Relaxed structures: P-43m Cu3TaS4(100) on Fd-3m Ge(100)

2 cells of Cu3TaS4(100) on 4 of Ge(100), with [011] along [011]; the film is strained by +3.9% and +3.9% in the plane and −1.1% along its normal. The learned potential PET-MAD placed the film on the substrate, for up to three pairs of terminations. DFT then relaxed up to 6 Å on each side of the interface, with the rest of the substrate held and the rest of the film rigid, and the same atoms of each slab alone.

The interface (24 Cu, 64 Ge, 8 H, 32 S and 8 Ta atoms), relaxed in r2SCAN+rVV10:
136
Lattice="8.0016 0 0 0 8.0016 0 0 0 57.6" pbc="T T F"
H 1.194 2.016 6.64
H 2.812 2.007 6.645
H 5.195 2.016 6.64
H 6.813 2.007 6.645
H 1.194 6.016 6.64
H 2.812 6.008 6.645
H 5.195 6.016 6.64
H 6.813 6.008 6.645
Ge 0.005 2.009 7.584
Ge 4.006 2.009 7.584
Ge 0.005 6.01 7.584
Ge 4.006 6.01 7.584
Ge 0.003 0.008 8.961
Ge 4.004 0.008 8.961
Ge 0.003 4.009 8.961
Ge 4.004 4.009 8.961
Ge 2.004 0.005 10.371
Ge 6.004 0.005 10.371
Ge 2.004 4.005 10.371
Ge 6.004 4.005 10.371
Ge 2.001 2.005 11.792
Ge 6.002 2.005 11.792
Ge 2.001 6.005 11.792
Ge 6.002 6.005 11.792
Ge 0 2 13.208
Ge 4.001 2 13.208
Ge 0 6.001 13.208
Ge 4.001 6.001 13.208
Ge 0 0 14.623
Ge 4.001 0 14.623
Ge 0 4.001 14.623
Ge 4.001 4.001 14.623
Ge 2 0 16.037
Ge 6.001 0 16.037
Ge 2 4.001 16.037
Ge 6.001 4.001 16.037
Ge 2 2 17.452
Ge 6.001 2 17.452
Ge 2 6.001 17.452
Ge 6.001 6.001 17.452
Ge 0 2 18.866
Ge 4.001 2 18.866
Ge 0 6.001 18.866
Ge 4.001 6.001 18.866
Ge 0 0 20.281
Ge 4.001 0 20.281
Ge 0 4.001 20.281
Ge 4.001 4.001 20.281
Ge 2 0 21.695
Ge 6.001 0 21.695
Ge 2 4.001 21.695
Ge 6.001 4.001 21.695
Ge 2 2 23.11
Ge 6.001 2 23.11
Ge 2 6.001 23.11
Ge 6.001 6.001 23.11
Ge 3.994 2.007 24.493
Ge 4.011 6.008 24.482
Ge 7.997 1.99 24.58
Ge 0 5.997 24.576
Ge 3.991 0.003 25.888
Ge 4.087 4.017 25.903
Ge 7.956 3.994 26.032
Ge 7.978 7.991 26.043
Ge 2.057 3.884 27.294
Ge 5.946 7.839 27.421
Ge 2.035 7.958 27.404
Ge 5.98 4.146 27.513
Ge 5.122 1.97 28.229
Ge 2.911 5.957 28.496
Ge 2.682 1.89 28.782
Ge 5.427 6.043 29.087
Cu 2.074 4.025 29.732
S 0.077 4.111 31.014
S 7.859 0.139 31.057
S 3.82 0.116 31.229
S 3.873 4.094 31.248
Ta 5.892 0.103 32.253
Cu 7.953 6.169 32.325
Cu 7.936 2.07 32.353
Ta 1.898 4.113 32.431
Cu 3.855 2.049 32.536
Cu 3.865 6.15 32.522
S 5.928 1.973 33.638
S 5.944 6.229 33.621
S 1.847 2.214 33.74
S 1.856 6.023 33.727
Cu 5.915 0.095 35.016
Cu 1.869 4.121 35.091
S 3.988 0.098 36.456
S 7.788 0.117 36.455
S 3.787 4.118 36.455
S 7.989 4.098 36.456
Ta 5.888 0.103 37.761
Cu 3.891 2.107 37.754
Cu 7.885 2.106 37.775
Ta 1.887 4.104 37.761
Cu 3.885 6.107 37.775
Cu 7.891 6.108 37.754
S 5.875 2.004 39.069
S 1.897 2.204 39.068
S 1.874 6.005 39.069
S 5.898 6.205 39.068
Cu 5.885 0.104 40.457
Cu 1.884 4.105 40.457
S 3.988 0.098 41.847
S 7.788 0.117 41.846
S 3.787 4.118 41.846
S 7.989 4.098 41.847
Cu 3.891 2.107 43.145
Cu 7.891 6.108 43.145
Ta 5.888 0.103 43.152
Cu 7.885 2.106 43.166
Ta 1.887 4.104 43.152
Cu 3.885 6.107 43.166
S 5.875 2.004 44.459
S 1.897 2.204 44.459
S 1.874 6.005 44.459
S 5.898 6.205 44.459
Cu 5.874 0.103 45.809
Cu 1.879 4.106 45.891
S 3.979 0.108 47.183
S 7.782 0.107 47.178
S 0.009 4.108 47.297
S 3.756 4.108 47.295
Ta 5.883 0.108 48.471
Cu 3.823 2.048 48.501
Cu 7.947 2.041 48.505
Cu 3.828 6.168 48.502
Cu 7.944 6.175 48.5
Ta 1.883 4.109 48.661
S 5.881 2.021 49.812
S 1.882 2.111 49.788
S 1.881 6.108 49.782
S 5.885 6.201 49.818
Cu 5.873 0.112 50.983

The strained slab of P-43m Cu3TaS4(100) alone (24 Cu, 32 S and 8 Ta atoms), relaxed in r2SCAN+rVV10:
64
Lattice="8.0016 0 0 0 8.0016 0 0 0 34.56" pbc="T T F"
Cu 1.893 4.092 6.738
S 3.906 0.097 7.941
S 7.88 0.097 7.939
S 3.8 4.097 7.909
S 7.987 4.096 7.909
Ta 5.893 0.097 9.088
Cu 3.841 2.037 9.238
Cu 7.947 2.035 9.239
Cu 3.84 6.161 9.239
Cu 7.945 6.159 9.236
Ta 1.893 4.098 9.262
S 5.893 1.981 10.45
S 1.893 2.189 10.55
S 1.891 6.008 10.548
S 5.893 6.215 10.451
Cu 5.893 0.098 11.843
Cu 1.892 4.1 11.914
S 3.993 0.089 13.279
S 7.793 0.109 13.278
S 3.792 4.11 13.278
S 7.994 4.09 13.279
Ta 5.893 0.095 14.584
Cu 3.896 2.098 14.577
Cu 7.89 2.098 14.598
Ta 1.892 4.096 14.584
Cu 3.89 6.099 14.598
Cu 7.896 6.099 14.577
S 5.88 1.996 15.891
S 1.902 2.196 15.89
S 1.879 5.997 15.891
S 5.903 6.197 15.89
Cu 5.89 0.096 17.279
Cu 1.889 4.097 17.279
S 3.993 0.089 18.67
S 7.793 0.109 18.669
S 3.792 4.11 18.669
S 7.994 4.09 18.67
Ta 5.893 0.095 19.974
Cu 3.896 2.098 19.967
Cu 7.89 2.098 19.988
Ta 1.892 4.096 19.974
Cu 3.89 6.099 19.988
Cu 7.896 6.099 19.967
S 5.88 1.996 21.282
S 1.902 2.196 21.281
S 1.879 5.997 21.282
S 5.903 6.197 21.281
Cu 5.879 0.094 22.631
Cu 1.884 4.097 22.713
S 3.984 0.099 24.005
S 7.787 0.099 24
S 0.014 4.1 24.12
S 3.761 4.099 24.117
Ta 5.888 0.1 25.294
Cu 3.828 2.04 25.323
Cu 7.952 2.032 25.327
Cu 3.833 6.16 25.325
Cu 7.949 6.167 25.323
Ta 1.888 4.1 25.484
S 5.886 2.013 26.634
S 1.887 2.102 26.611
S 1.886 6.099 26.604
S 5.89 6.192 26.64
Cu 5.878 0.103 27.806
